Relaxed surfaces of HgTiO3 (R-3)

Miller indices refer to the conventional cell with roughly a = 5.3 Å, c = 15.3 Å. A slab's termination, or an adsorbate's site, needn't be the most stable one. Unless it was free, the lattice is the bulk crystal's, which may come from another functional.

A (0001) slab (6 Hg, 18 O and 6 Ti atoms), relaxed in r2SCAN:
30
Lattice="5.3014 0 0 -2.6507 4.5912 0 0 0 28.8506" pbc="T T F"
Hg 0 0 7.795
O 2.099 0.029 8.223
O 4.227 1.804 8.223
O 1.626 2.759 8.223
Ti 0 3.061 9.138
Ti 2.651 1.53 9.475
O 0.997 1.791 10.409
O -1.598 2.833 10.409
O 0.602 4.559 10.409
Hg 0 0 11.37
Hg 0 3.061 12.399
O 1.579 0.233 13.333
O 4.31 1.251 13.333
O 2.063 3.107 13.333
Ti 2.651 1.53 14.197
Ti 0 0 14.654
O 3.643 0.279 15.518
O 1.071 1.297 15.518
O 3.238 3.015 15.518
Hg 0 3.061 16.452
Hg 2.651 1.53 17.481
O -0.602 1.563 18.441
O 1.598 3.289 18.441
O -0.997 4.331 18.441
Ti 0 0 19.376
Ti 0 3.061 19.713
O 0.552 1.502 20.628
O -1.626 3.362 20.628
O 1.074 4.318 20.628
Hg 2.651 1.53 21.056

A (11-23) slab (10 Hg, 30 O and 10 Ti atoms), relaxed in r2SCAN with the first 20 atoms held:
50
Lattice="5.93 0 0 2.3697 8.8713 0 0 0 27.019" pbc="T T F"
Ti 5.135 1.796 11.262
O 3.241 2.054 12.05
O 4.131 5.528 12.12
Hg 2.305 7.305 12.083
O 6.031 3.189 12.181
O 6.549 5.875 12.549
O 4.65 8.215 12.489
O 5.07 0.478 12.619
Hg 2.446 4.099 12.586
Ti 3.176 0.736 13.407
Ti 5.135 6.549 13.612
Hg 5.865 3.185 14.433
O 3.241 6.806 14.4
O 1.762 1.409 14.47
O 6.031 7.941 14.53
O 2.28 4.096 14.838
O 4.18 1.756 14.899
Hg 2.446 8.851 14.936
O 5.07 5.23 14.969
Ti 3.176 5.488 15.757
O 5.74 1.256 7.368
Hg 6.413 3.108 7.449
O 7.186 4.923 7.434
O 6.622 7.716 7.809
Ti 5.149 0.172 8.674
Ti 7.05 6.173 8.752
O 2.388 7.383 9.563
O 3.748 0.957 9.673
Hg 2.445 2.782 9.755
O 5.493 6.229 9.763
O 0.446 1.046 10.112
O 4.708 3.439 10.128
O 1.446 4.602 10.176
Hg 4.518 8.21 10.157
Ti 5.539 4.777 11.035
Ti 2.773 2.507 15.984
O 0.935 2.683 16.843
O 3.604 3.845 16.891
O 1.935 6.238 16.907
Hg 6.163 7.945 16.862
O 2.818 1.055 17.256
Hg 5.866 4.503 17.264
O 4.563 6.327 17.346
O 2.362 8.773 17.456
Ti 1.261 1.111 18.267
Ti 3.163 7.112 18.345
O 4.059 8.439 19.21
O 1.125 2.361 19.585
Hg 1.898 4.176 19.57
O 2.571 6.029 19.651

A (10-17) slab (12 Hg, 36 O and 12 Ti atoms), relaxed in r2SCAN with the first 26 atoms held:
60
Lattice="5.3014 0 0 -2.6507 11.8558 0 0 0 26.9634" pbc="T T F"
O 1.655 0.877 11.315
O 1.075 5.922 11.284
Hg 0 10.706 11.352
O 4.227 1.785 11.746
O 3.646 6.83 11.714
Hg 2.651 8.857 11.678
Ti 2.651 5.142 12.371
O 2.071 3.343 12.485
O 0.58 8.513 12.512
Ti 0 6.714 12.626
Hg 0 2.998 13.319
O -0.996 5.025 13.282
O -1.576 10.071 13.251
Hg 2.651 1.15 13.645
O 1.576 5.933 13.713
O 0.996 10.979 13.681
Ti 0 9.29 14.337
O 0.58 0.805 14.479
O -0.58 7.492 14.452
Ti 2.651 10.863 14.593
O 3.726 2.364 15.217
O 1.655 9.174 15.249
Hg 2.651 7.147 15.285
O 0.996 3.272 15.648
Hg 0 5.299 15.612
O -1.075 10.082 15.68
O -1.501 9.119 7.48
O 0.997 10.079 7.818
Hg 2.754 0.163 8.228
O -0.391 6.623 8.631
Ti -0.078 8.518 8.558
Ti 2.71 10.011 8.627
O -2.029 11.845 8.578
O 3.712 1.733 9.322
O 1.741 8.345 9.338
Hg 0.22 4.693 9.379
Hg 2.76 6.45 9.472
O 0.962 2.769 9.8
O -1.028 9.314 9.888
Ti -0.017 0.961 10.351
O 3.227 4.381 10.458
O 2.043 11.012 10.505
Ti 2.667 2.598 10.681
Ti -0.016 1.55 16.282
O 3.258 4.992 16.459
O 2.075 11.623 16.505
Ti 2.668 3.188 16.613
O 1.028 6.691 17.075
O 1.689 1.379 17.163
Hg 2.541 9.555 17.491
O 4.24 2.415 17.641
O 3.56 7.66 17.625
Hg -0.22 11.312 17.584
Ti 2.591 5.993 18.337
O 0.391 9.381 18.333
O 2.029 4.159 18.385
Ti 0.078 7.486 18.405
Hg -0.103 3.985 18.736
O -0.997 5.925 19.145
O 1.501 6.885 19.483
